Relaxed structures from a DFT study of Zn on Ga's site at the intrinsic stacking fault on (111) in GaSb (F-43m)

They can include metastable forms and reference structures, such as a clean host or a free molecule. Learned potentials proposed many of the starting structures, and made any amorphous part.

A guest at one site (Ga95Sb96Zn, charge -1), relaxed in r2SCAN:
192
Lattice="13.009 -7.5107 0 0 15.0215 0 0 0 28.3559" pbc="T T T"
Sb 6.504 -3.755 2.639
Sb 10.842 -3.756 2.642
Sb 0 0 2.641
Sb 4.336 0 2.641
Sb 8.672 0 2.639
Sb 2.168 3.755 2.641
Sb 6.503 3.755 2.642
Sb 10.841 3.756 2.639
Sb 0 7.51 2.639
Sb 4.336 7.51 2.639
Sb 8.673 7.511 2.639
Sb 2.168 11.268 2.642
Ga 8.672 -5.006 3.527
Ga 2.168 -1.25 3.533
Ga 6.504 -1.252 3.529
Ga 10.84 -1.251 3.527
Ga 0.001 2.503 3.533
Ga 4.335 2.503 3.533
Ga 8.673 2.504 3.527
Ga 2.168 6.259 3.529
Ga 6.505 6.259 3.527
Ga 10.841 6.259 3.529
Ga 0 10.014 3.527
Ga 4.336 10.014 3.527
Sb 8.672 -5.007 6.18
Sb 6.503 -1.251 6.183
Sb 10.84 -1.252 6.18
Sb 2.168 -1.248 6.186
Sb 0.003 2.501 6.186
Sb 4.332 2.501 6.186
Sb 8.672 2.504 6.18
Sb 2.168 6.258 6.183
Sb 6.505 6.259 6.18
Sb 10.841 6.259 6.183
Sb 0 10.014 6.18
Sb 4.335 10.014 6.18
Ga 10.84 -6.257 7.07
Ga 8.672 -2.503 7.07
Ga 13.007 -2.504 7.07
Ga 2.168 1.252 7.093
Ga 6.505 1.254 7.07
Ga 10.841 1.252 7.067
Ga 4.338 5.007 7.07
Ga 8.673 5.007 7.07
Ga 2.168 8.762 7.07
Ga 6.504 8.763 7.067
Ga 0.001 12.516 7.07
Ga 4.335 12.516 7.071
Sb 10.843 -6.261 9.718
Sb 4.335 -2.501 9.719
Sb 8.674 -2.505 9.721
Sb 2.167 1.251 9.74
Sb 6.501 1.25 9.719
Sb 10.84 1.251 9.717
Sb 0.002 5.005 9.719
Sb 4.333 5.005 9.719
Sb 8.67 5.006 9.721
Sb 2.167 8.764 9.721
Sb 6.504 8.762 9.717
Sb 0 12.521 9.718
Ga 6.503 -3.756 10.607
Ga 10.843 -3.757 10.615
Ga 4.344 -0.005 10.636
Ga 8.671 0.001 10.607
Ga 2.168 3.764 10.636
Ga 6.502 3.754 10.614
Ga 10.842 3.755 10.607
Ga -0.001 7.509 10.607
Ga 4.337 7.509 10.607
Ga 8.673 7.512 10.607
Ga 13 7.506 10.636
Ga 2.168 11.269 10.615
Sb 10.854 -3.765 13.283
Sb 0.029 0.016 13.286
Sb 4.306 0.016 13.285
Sb 8.679 -0.003 13.276
Sb 13.007 0.006 13.276
Sb 2.168 3.721 13.286
Sb 6.489 3.746 13.283
Sb 10.834 3.749 13.276
Sb 4.337 7.517 13.276
Sb 8.665 7.508 13.276
Sb 2.167 11.282 13.283
Sb 6.509 11.261 13.276
Ga 4.351 -2.477 14.145
Ga 6.487 1.222 14.145
Ga 0.031 5.007 14.144
Ga 4.303 5.007 14.144
Ga 12.99 5.033 14.144
Ga 10.855 8.733 14.144
Ga 8.681 -2.511 14.154
Zn 2.167 1.251 14.17
Ga 10.839 1.25 14.16
Ga 8.661 5 14.154
Ga 2.167 8.773 14.155
Ga 6.503 8.762 14.16
Sb 10.854 -6.266 16.823
Sb 4.337 -2.49 16.824
Sb 8.675 -2.504 16.828
Sb 6.494 1.245 16.824
Sb 2.17 1.252 16.802
Sb 10.842 1.252 16.832
Sb 0.013 5.001 16.824
Sb 4.326 5.001 16.823
Sb 8.673 5.007 16.828
Sb 2.169 8.764 16.828
Sb 6.506 8.763 16.832
Sb 0.001 12.532 16.823
Ga 10.849 -3.759 17.703
Ga 6.499 -3.749 17.71
Ga 0.03 0.017 17.725
Ga 4.31 0.017 17.726
Ga 8.666 0.004 17.711
Ga 2.17 3.723 17.726
Ga 6.5 3.752 17.703
Ga 10.849 3.761 17.71
Ga 0.003 7.503 17.711
Ga 4.337 7.503 17.711
Ga 8.683 7.515 17.71
Ga 2.169 11.274 17.703
Sb 6.506 -3.754 20.369
Sb 10.844 -3.757 20.363
Sb 4.342 -0.003 20.379
Sb 8.673 -0.002 20.369
Sb 2.169 3.761 20.379
Sb 6.502 3.753 20.363
Sb 10.84 3.756 20.369
Sb 0.002 7.511 20.369
Sb 4.335 7.511 20.369
Sb 8.673 7.509 20.368
Sb 13.005 7.508 20.378
Sb 2.168 11.27 20.364
Ga 8.676 -5.007 21.249
Ga 10.843 -1.254 21.25
Ga 8.671 2.504 21.25
Ga 6.504 6.257 21.25
Ga 0.002 10.016 21.25
Ga 4.336 10.017 21.25
Ga 6.507 -1.253 21.26
Ga 2.169 -1.249 21.256
Ga 0.003 2.503 21.256
Ga 4.335 2.503 21.256
Ga 2.169 6.261 21.26
Ga 10.84 6.258 21.26
Sb 8.674 -5.007 23.909
Sb 2.168 -1.253 23.914
Sb 6.508 -1.253 23.917
Sb 10.842 -1.252 23.909
Sb 0 2.504 23.914
Sb 4.338 2.504 23.914
Sb 8.672 2.503 23.909
Sb 2.169 6.263 23.917
Sb 6.504 6.258 23.909
Sb 10.838 6.257 23.917
Sb 0.001 10.015 23.909
Sb 4.336 10.015 23.909
Ga 10.841 -6.259 24.799
Ga 4.337 -2.503 24.799
Ga 8.676 -2.505 24.8
Ga 2.169 1.252 24.798
Ga 6.506 1.252 24.799
Ga 10.842 1.252 24.795
Ga 0.001 5.008 24.799
Ga 4.337 5.008 24.799
Ga 8.671 5.006 24.799
Ga 2.169 8.766 24.8
Ga 6.505 8.763 24.795
Ga 0.001 12.518 24.799
Sb 10.841 -6.259 27.455
Sb 4.336 -2.504 27.455
Sb 8.674 -2.505 27.456
Sb 2.168 1.252 27.455
Sb 6.505 1.252 27.455
Sb 10.841 1.252 27.452
Sb 0 5.007 27.455
Sb 4.336 5.007 27.455
Sb 8.671 5.006 27.455
Sb 2.168 8.765 27.456
Sb 6.504 8.763 27.452
Sb 0 12.518 27.455
Ga 6.505 -3.755 28.34
Ga 10.842 -3.756 28.344
Ga 0 0 28.342
Ga 4.337 0 28.342
Ga 8.673 0 28.341
Ga 2.169 3.756 28.342
Ga 6.504 3.755 28.344
Ga 10.841 3.755 28.34
Ga 0 7.511 28.341
Ga 4.337 7.512 28.341
Ga 8.673 7.511 28.34
Ga 2.169 11.268 28.344

A guest at one site (Ga95Sb96Zn, charge -1), relaxed in r2SCAN:
192
Lattice="13.009 -7.5107 0 0 15.0215 0 0 0 28.3559" pbc="T T T"
Sb 6.501 -3.753 2.639
Sb 10.842 -3.758 2.643
Sb 0 0 2.646
Sb 4.334 0 2.643
Sb 8.673 0 2.644
Sb 2.167 3.753 2.643
Sb 6.508 3.757 2.639
Sb 10.843 3.757 2.643
Sb 0 7.506 2.639
Sb 4.336 7.51 2.644
Sb 8.675 7.511 2.643
Sb 2.167 11.268 2.643
Ga 8.668 -5.004 3.526
Ga 2.167 -1.251 3.541
Ga 6.503 -1.25 3.531
Ga 10.841 -1.255 3.531
Ga 0.001 2.502 3.541
Ga 4.342 2.506 3.526
Ga 8.676 2.505 3.531
Ga 2.169 6.256 3.531
Ga 6.507 6.26 3.531
Ga 10.842 6.26 3.541
Ga 0.001 10.009 3.526
Ga 4.334 10.016 3.531
Sb 8.67 -5.006 6.174
Sb 6.5 -1.25 6.183
Sb 10.841 -1.257 6.184
Sb 2.158 -1.246 6.192
Sb 0 2.492 6.192
Sb 4.338 2.504 6.175
Sb 8.677 2.506 6.183
Sb 2.167 6.254 6.184
Sb 6.509 6.261 6.184
Sb 10.851 6.264 6.192
Sb 0 10.011 6.175
Sb 4.332 10.017 6.183
Ga 10.827 -6.251 7.095
Ga 4.327 -2.498 7.072
Ga 8.668 -2.505 7.065
Ga 10.844 1.247 7.065
Ga 2.182 1.26 7.095
Ga 6.507 1.257 7.065
Ga 0.001 4.996 7.072
Ga 4.342 5.006 7.065
Ga 8.682 5.013 7.072
Ga 2.165 8.758 7.065
Ga 6.503 8.767 7.065
Ga 0 12.502 7.095
Sb 10.871 -6.278 9.728
Sb 4.322 -2.496 9.725
Sb 8.667 -2.501 9.717
Sb 2.137 1.233 9.728
Sb 10.84 1.245 9.717
Sb 6.51 1.254 9.717
Sb 0 4.991 9.725
Sb 4.341 5.01 9.718
Sb 8.686 5.014 9.725
Sb 2.168 8.756 9.717
Sb 6.498 8.765 9.717
Sb -0.001 12.554 9.728
Ga 10.826 -3.783 10.582
Ga 6.495 -3.75 10.594
Zn 0 0 10.605
Ga 4.32 0.027 10.582
Ga 8.673 0 10.595
Ga 2.184 3.727 10.582
Ga 6.515 3.761 10.594
Ga 10.873 3.755 10.582
Ga 0 7.499 10.594
Ga 4.336 7.51 10.595
Ga 8.688 7.537 10.582
Ga 2.136 11.267 10.582
Sb 0 0 13.239
Sb 6.503 -3.755 13.269
Sb 10.84 -3.77 13.263
Sb 4.324 0.007 13.263
Sb 8.672 -0.001 13.269
Sb 2.168 3.741 13.263
Sb 6.505 3.755 13.269
Sb 10.852 3.762 13.263
Sb 0 7.509 13.269
Sb 4.336 7.51 13.269
Sb 8.684 7.517 13.263
Sb 2.156 11.272 13.263
Ga -0.001 4.999 14.147
Ga 8.678 5.01 14.147
Ga 4.329 12.521 14.147
Ga 8.679 -2.509 14.153
Ga 2.138 1.234 14.169
Ga 6.496 1.247 14.153
Ga 10.84 1.26 14.153
Ga 4.328 5.002 14.154
Ga 10.869 8.745 14.169
Ga 2.167 8.77 14.153
Ga 6.511 8.757 14.154
Ga -0.001 12.55 14.169
Sb 10.838 -6.257 16.839
Sb 4.335 -2.502 16.824
Sb 8.674 -2.504 16.828
Sb 2.173 1.254 16.839
Sb 6.505 1.252 16.828
Sb 10.842 1.253 16.828
Sb 0.001 5.005 16.824
Sb 4.337 5.007 16.828
Sb 8.676 5.008 16.824
Sb 2.169 8.764 16.828
Sb 6.506 8.763 16.828
Sb 0.001 12.514 16.839
Ga 6.504 -3.754 17.714
Ga 10.843 -3.754 17.721
Ga 0.002 0.001 17.719
Ga 4.339 0 17.721
Ga 8.674 0.001 17.715
Ga 2.169 3.757 17.721
Ga 6.508 3.757 17.714
Ga 10.842 3.756 17.721
Ga 0.002 7.509 17.714
Ga 4.338 7.511 17.715
Ga 8.674 7.51 17.721
Ga 2.171 11.267 17.721
Sb 6.505 -3.755 20.371
Sb 10.842 -3.753 20.376
Sb 0.001 0 20.374
Sb 4.339 -0.002 20.376
Sb 8.673 0 20.372
Sb 2.168 3.757 20.376
Sb 6.505 3.755 20.371
Sb 10.839 3.755 20.375
Sb 0.001 7.51 20.371
Sb 4.337 7.511 20.372
Sb 8.672 7.509 20.375
Sb 2.171 11.265 20.375
Ga 8.673 -5.007 21.257
Ga 2.168 -1.251 21.259
Ga 6.507 -1.252 21.26
Ga 10.842 -1.25 21.26
Ga 0.001 2.503 21.259
Ga 4.337 2.504 21.257
Ga 8.672 2.503 21.26
Ga 2.169 6.261 21.26
Ga 6.504 6.258 21.26
Ga 10.842 6.26 21.259
Ga 0.001 10.014 21.257
Ga 4.339 10.014 21.26
Sb 8.673 -5.007 23.915
Sb 2.169 -1.252 23.915
Sb 6.506 -1.252 23.916
Sb 10.841 -1.251 23.916
Sb 0.001 2.503 23.915
Sb 4.337 2.504 23.915
Sb 8.672 2.503 23.916
Sb 2.169 6.26 23.916
Sb 6.504 6.258 23.916
Sb 10.841 6.259 23.915
Sb 0.001 10.014 23.915
Sb 4.338 10.014 23.916
Ga 10.842 -6.259 24.803
Ga 4.337 -2.503 24.801
Ga 8.674 -2.504 24.803
Ga 2.169 1.252 24.803
Ga 6.505 1.252 24.804
Ga 10.842 1.253 24.803
Ga 0.001 5.007 24.801
Ga 4.337 5.007 24.804
Ga 8.674 5.008 24.801
Ga 2.169 8.763 24.803
Ga 6.506 8.762 24.803
Ga 0.001 12.518 24.802
Sb 10.841 -6.259 27.457
Sb 4.335 -2.503 27.455
Sb 8.673 -2.504 27.458
Sb 2.168 1.251 27.457
Sb 6.504 1.251 27.458
Sb 10.841 1.252 27.458
Sb 0 5.006 27.455
Sb 4.336 5.007 27.458
Sb 8.674 5.008 27.455
Sb 2.168 8.763 27.458
Sb 6.505 8.762 27.458
Sb 0 12.518 27.457
Ga 6.503 -3.754 28.343
Ga 10.842 -3.756 28.346
Ga 0.001 0 28.348
Ga 4.336 0 28.346
Ga 8.673 0 28.346
Ga 2.168 3.755 28.346
Ga 6.507 3.757 28.343
Ga 10.842 3.756 28.346
Ga 0.001 7.508 28.343
Ga 4.337 7.511 28.346
Ga 8.674 7.511 28.346
Ga 2.169 11.267 28.346

A guest at one site (Ga95Sb96Zn, charge -1), relaxed in r2SCAN:
192
Lattice="13.009 -7.5107 0 0 15.0215 0 0 0 28.3559" pbc="T T T"
Sb 6.506 -3.756 2.639
Sb 10.841 -3.755 2.639
Sb 0 0 2.638
Sb 4.336 0 2.639
Sb 8.673 0 2.636
Sb 2.168 3.755 2.639
Sb 6.503 3.754 2.639
Sb 10.841 3.755 2.639
Sb 0 7.513 2.64
Sb 4.336 7.511 2.636
Sb 8.673 7.511 2.639
Sb 2.168 11.266 2.639
Ga 8.674 -5.008 3.527
Ga 2.168 -1.252 3.526
Ga 6.505 -1.252 3.524
Ga 10.841 -1.251 3.525
Ga 0 2.504 3.526
Ga 4.336 2.503 3.527
Ga 8.673 2.503 3.525
Ga 2.169 6.259 3.524
Ga 6.505 6.259 3.524
Ga 10.841 6.259 3.526
Ga 0 10.016 3.528
Ga 4.337 10.014 3.524
Sb 8.674 -5.008 6.182
Sb 2.167 -1.252 6.181
Sb 6.504 -1.252 6.179
Sb 10.84 -1.252 6.179
Sb 0 2.502 6.181
Sb 4.335 2.502 6.182
Sb 8.673 2.503 6.179
Sb 2.168 6.258 6.179
Sb 6.504 6.259 6.179
Sb 10.841 6.259 6.181
Sb 0 10.016 6.182
Sb 4.336 10.014 6.179
Ga 10.842 -6.26 7.073
Ga 4.336 -2.504 7.067
Ga 8.672 -2.504 7.067
Ga 2.167 1.251 7.073
Ga 6.505 1.252 7.067
Ga 10.841 1.251 7.067
Ga 0 5.007 7.067
Ga 4.337 5.007 7.067
Ga 8.673 5.007 7.067
Ga 2.168 8.762 7.067
Ga 6.504 8.763 7.067
Ga 0 12.519 7.073
Sb 10.843 -6.261 9.724
Sb 4.335 -2.504 9.718
Sb 8.672 -2.505 9.719
Sb 2.165 1.25 9.724
Sb 6.504 1.252 9.719
Sb 10.841 1.251 9.719
Sb 0 5.006 9.718
Sb 4.336 5.006 9.719
Sb 8.673 5.007 9.718
Sb 2.167 8.762 9.719
Sb 6.504 8.762 9.719
Sb 0 12.521 9.724
Ga 6.503 -3.755 10.612
Ga 10.841 -3.755 10.612
Ga 0 0 10.634
Ga 4.337 0 10.613
Ga 8.673 0 10.61
Ga 2.169 3.756 10.613
Ga 6.506 3.756 10.612
Ga 10.841 3.754 10.612
Ga 0 7.509 10.612
Ga 4.336 7.51 10.61
Ga 8.672 7.51 10.612
Ga 2.168 11.265 10.612
Sb 10.841 -3.759 13.277
Sb -0.001 -0.001 13.297
Sb 4.333 0 13.277
Sb 8.672 -0.001 13.276
Sb 2.167 3.752 13.277
Sb 6.505 3.755 13.279
Sb 10.842 3.756 13.277
Sb -0.001 7.509 13.28
Sb 4.335 7.51 13.276
Sb 8.675 7.511 13.277
Sb 2.165 11.267 13.277
Sb 6.503 11.266 13.279
Ga 8.673 -2.505 14.171
Ga 6.502 1.249 14.171
Ga 2.174 1.255 14.198
Ga 10.838 1.252 14.171
Ga -0.001 5.004 14.176
Ga 4.333 5.006 14.171
Ga 8.673 5.007 14.176
Ga 13.008 4.997 14.198
Ga 2.168 8.763 14.171
Ga 6.504 8.759 14.171
Ga 10.832 8.766 14.198
Ga 4.333 12.518 14.176
Sb 10.872 -6.276 16.847
Sb 4.323 -2.495 16.843
Sb 8.669 -2.5 16.838
Sb 2.14 1.235 16.848
Sb 10.841 1.245 16.838
Sb 6.512 1.254 16.838
Sb 0.001 4.991 16.843
Sb 4.343 5.012 16.838
Sb 8.688 5.015 16.843
Sb 2.17 8.756 16.838
Sb 6.5 8.765 16.838
Sb 0.001 12.552 16.847
Ga 10.827 -3.782 17.702
Ga 6.495 -3.748 17.712
Zn 0.002 0.001 17.721
Ga 4.322 0.028 17.702
Ga 8.675 0 17.717
Ga 2.186 3.729 17.702
Ga 6.517 3.762 17.712
Ga 10.874 3.756 17.702
Ga 0.002 7.498 17.713
Ga 4.338 7.511 17.717
Ga 8.69 7.538 17.702
Ga 2.138 11.267 17.702
Sb 0.001 0 20.338
Sb 6.505 -3.756 20.37
Sb 10.851 -3.763 20.364
Sb 4.326 -0.004 20.365
Sb 8.673 0 20.373
Sb 2.16 3.748 20.365
Sb 6.505 3.755 20.37
Sb 10.844 3.767 20.365
Sb 0.001 7.511 20.37
Sb 4.337 7.511 20.373
Sb 8.685 7.507 20.364
Sb 2.166 11.278 20.365
Ga 8.679 -5.01 21.244
Ga 10.843 -1.261 21.247
Ga 6.497 -1.248 21.246
Ga 4.333 2.501 21.244
Ga 8.682 2.509 21.246
Ga 2.169 6.25 21.247
Ga 6.514 6.263 21.246
Ga 0.001 10.02 21.244
Ga 4.33 10.02 21.246
Ga 2.14 -1.235 21.258
Ga 0.001 2.47 21.258
Ga 10.871 6.276 21.258
Sb 8.675 -5.008 23.905
Sb 2.174 -1.255 23.915
Sb 6.505 -1.253 23.908
Sb 10.843 -1.252 23.908
Sb 0.001 2.509 23.915
Sb 4.335 2.503 23.906
Sb 8.673 2.505 23.908
Sb 2.168 6.259 23.908
Sb 6.506 6.258 23.907
Sb 10.837 6.256 23.915
Sb 0.001 10.016 23.906
Sb 4.338 10.016 23.907
Ga 10.844 -6.26 24.794
Ga 4.338 -2.504 24.799
Ga 8.674 -2.504 24.79
Ga 2.167 1.251 24.794
Ga 6.505 1.252 24.79
Ga 10.843 1.253 24.79
Ga 0.001 5.009 24.799
Ga 4.337 5.006 24.79
Ga 8.673 5.007 24.799
Ga 2.169 8.764 24.79
Ga 6.507 8.763 24.79
Ga 0.001 12.521 24.794
Sb 8.673 -2.504 27.45
Sb 6.504 1.252 27.45
Sb 10.841 1.252 27.45
Sb 4.336 5.007 27.45
Sb 2.168 8.763 27.45
Sb 6.505 8.762 27.449
Sb 10.84 -6.258 27.452
Sb 4.339 -2.505 27.456
Sb 2.169 1.252 27.452
Sb 0 5.01 27.456
Sb 8.67 5.006 27.456
Sb 0 12.517 27.452
Ga 6.508 -3.756 28.339
Ga 10.842 -3.755 28.338
Ga 0.001 0 28.337
Ga 4.337 0 28.338
Ga 8.673 0 28.335
Ga 2.169 3.756 28.338
Ga 6.503 3.754 28.339
Ga 10.842 3.756 28.338
Ga 0.001 7.514 28.339
Ga 4.337 7.511 28.335
Ga 8.673 7.511 28.338
Ga 2.169 11.266 28.338

A guest at one site (Ga95Sb96Zn, charge -1), relaxed in r2SCAN:
192
Lattice="13.009 -7.5107 0 0 15.0215 0 0 0 28.3559" pbc="T T T"
Sb 6.505 -3.754 2.63
Sb 10.843 -3.756 2.628
Sb 4.341 -0.003 2.638
Sb 8.672 -0.001 2.63
Sb 2.168 3.761 2.638
Sb 6.503 3.754 2.628
Sb 10.841 3.756 2.63
Sb 0.001 7.511 2.63
Sb 4.336 7.511 2.63
Sb 8.674 7.51 2.63
Sb 13.004 7.508 2.638
Sb 2.168 11.268 2.628
Ga 8.674 -5.007 3.513
Ga 6.506 -1.252 3.522
Ga 10.842 -1.253 3.513
Ga 2.169 -1.249 3.517
Ga 0.003 2.503 3.517
Ga 4.335 2.503 3.517
Ga 8.672 2.504 3.514
Ga 2.169 6.261 3.521
Ga 6.505 6.258 3.513
Ga 10.84 6.258 3.522
Ga 0.001 10.015 3.513
Ga 4.336 10.015 3.514
Sb 8.673 -5.008 6.173
Sb 2.168 -1.253 6.176
Sb 6.507 -1.253 6.179
Sb 10.841 -1.252 6.172
Sb -0.001 2.504 6.175
Sb 4.337 2.504 6.176
Sb 8.672 2.503 6.173
Sb 2.168 6.262 6.179
Sb 6.504 6.258 6.173
Sb 10.838 6.257 6.179
Sb 0 10.014 6.173
Sb 4.336 10.015 6.173
Ga 10.841 -6.259 7.061
Ga 4.337 -2.504 7.061
Ga 8.675 -2.505 7.062
Ga 2.169 1.252 7.06
Ga 6.505 1.252 7.061
Ga 10.841 1.252 7.058
Ga 0 5.007 7.06
Ga 4.337 5.007 7.061
Ga 8.671 5.006 7.062
Ga 2.169 8.765 7.062
Ga 6.505 8.763 7.058
Ga 0.001 12.518 7.061
Sb 10.841 -6.259 9.716
Sb 4.336 -2.504 9.716
Sb 8.674 -2.505 9.717
Sb 2.168 1.251 9.716
Sb 6.505 1.252 9.716
Sb 10.841 1.251 9.713
Sb 0 5.007 9.715
Sb 4.337 5.007 9.716
Sb 8.671 5.006 9.717
Sb 2.168 8.764 9.717
Sb 6.505 8.762 9.714
Sb 0 12.517 9.716
Ga 6.505 -3.756 10.606
Ga 10.842 -3.756 10.609
Ga 0 0 10.607
Ga 4.337 0 10.607
Ga 8.673 0 10.606
Ga 2.169 3.755 10.607
Ga 6.504 3.755 10.609
Ga 10.841 3.755 10.606
Ga 0 7.511 10.606
Ga 4.337 7.511 10.606
Ga 8.673 7.511 10.606
Ga 2.169 11.267 10.609
Sb 10.841 -3.756 13.278
Sb 0 -0.001 13.277
Sb 4.335 -0.001 13.277
Sb 8.672 0 13.275
Sb 2.168 3.754 13.277
Sb 6.504 3.754 13.278
Sb 10.841 3.754 13.275
Sb -0.001 7.509 13.275
Sb 4.337 7.509 13.275
Sb 8.672 7.511 13.275
Sb 2.168 11.265 13.278
Sb 6.503 11.265 13.275
Ga 4.336 -2.504 14.174
Ga 8.67 -2.504 14.17
Ga 6.503 1.25 14.174
Ga 2.167 1.251 14.176
Ga 10.84 1.251 14.173
Ga 0 5.006 14.173
Ga 4.335 5.006 14.174
Ga 8.673 5.007 14.17
Ga 2.167 8.76 14.17
Ga 6.504 8.761 14.173
Ga 10.84 8.761 14.173
Ga -0.001 12.517 14.174
Sb 10.844 -6.259 16.84
Sb 4.336 -2.501 16.841
Sb 8.67 -2.501 16.836
Sb 2.169 1.252 16.843
Sb 6.503 1.253 16.84
Sb 10.842 1.252 16.84
Sb 0.002 5.005 16.84
Sb 4.337 5.005 16.84
Sb 8.678 5.01 16.836
Sb 2.169 8.759 16.836
Sb 6.506 8.763 16.84
Sb 0.003 12.52 16.84
Ga 6.504 -3.754 17.731
Ga 10.838 -3.752 17.727
Ga 0.003 0.001 17.742
Ga 4.337 0.001 17.742
Ga 8.672 0.002 17.731
Ga 2.17 3.755 17.742
Ga 6.511 3.759 17.727
Ga 10.845 3.757 17.731
Ga 0.001 7.509 17.731
Ga 4.338 7.509 17.731
Ga 8.676 7.513 17.731
Ga 2.17 11.261 17.727
Sb 6.501 -3.753 20.382
Sb 10.839 -3.754 20.373
Sb 0.01 0.006 20.39
Sb 4.327 0.006 20.39
Sb 8.669 0.002 20.381
Sb 2.168 3.744 20.391
Sb 6.507 3.756 20.374
Sb 10.845 3.758 20.381
Sb 0.001 7.506 20.381
Sb 4.336 7.506 20.382
Sb 8.677 7.512 20.381
Sb 2.168 11.263 20.374
Ga 8.672 -5.003 21.263
Ga 12.996 -4.999 21.293
Ga 10.837 -1.253 21.263
Ga 6.496 -1.246 21.269
Ga 4.35 2.511 21.294
Ga 8.675 2.508 21.263
Ga 2.169 6.249 21.269
Ga 6.51 6.258 21.263
Ga 10.851 6.264 21.269
Ga 0.004 10.01 21.263
Ga 4.334 10.011 21.264
Ga 2.169 13.754 21.293
Sb 8.668 -5.004 23.918
Sb 2.168 -1.216 23.929
Sb 6.491 -1.244 23.923
Sb 10.836 -1.249 23.918
Sb 0.032 2.485 23.929
Sb 4.305 2.486 23.929
Sb 8.678 2.506 23.918
Sb 2.169 6.244 23.923
Sb 6.51 6.262 23.918
Sb 10.855 6.267 23.923
Sb 0 10.008 23.918
Sb 4.337 10.009 23.918
Ga 10.858 -6.232 24.778
Ga 8.663 -2.497 24.789
Ga 12.996 -2.531 24.778
Zn 2.169 1.252 24.799
Ga 6.489 1.278 24.778
Ga 10.842 1.252 24.791
Ga 4.352 4.981 24.778
Ga 8.684 5.014 24.79
Ga 2.169 8.751 24.79
Ga 6.506 8.763 24.792
Ga 0.031 12.519 24.778
Ga 4.306 12.519 24.778
Sb 10.853 -6.263 27.443
Sb 4.334 -2.492 27.443
Sb 8.673 -2.503 27.449
Sb 6.494 1.248 27.443
Sb 2.169 1.252 27.417
Sb 0.009 4.999 27.442
Sb 4.328 4.999 27.443
Sb 8.673 5.007 27.449
Sb 2.169 8.762 27.449
Sb 0.003 12.529 27.443
Sb 10.841 1.252 27.45
Sb 6.505 8.763 27.45
Ga 10.847 -3.758 28.323
Ga 6.498 -3.75 28.325
Ga 0.03 0.017 28.337
Ga 4.309 0.017 28.337
Ga 8.665 0.005 28.325
Ga 2.169 3.723 28.337
Ga 6.5 3.753 28.323
Ga 10.849 3.761 28.325
Ga 0.001 7.502 28.325
Ga 4.337 7.502 28.325
Ga 8.682 7.515 28.325
Ga 2.169 11.272 28.323
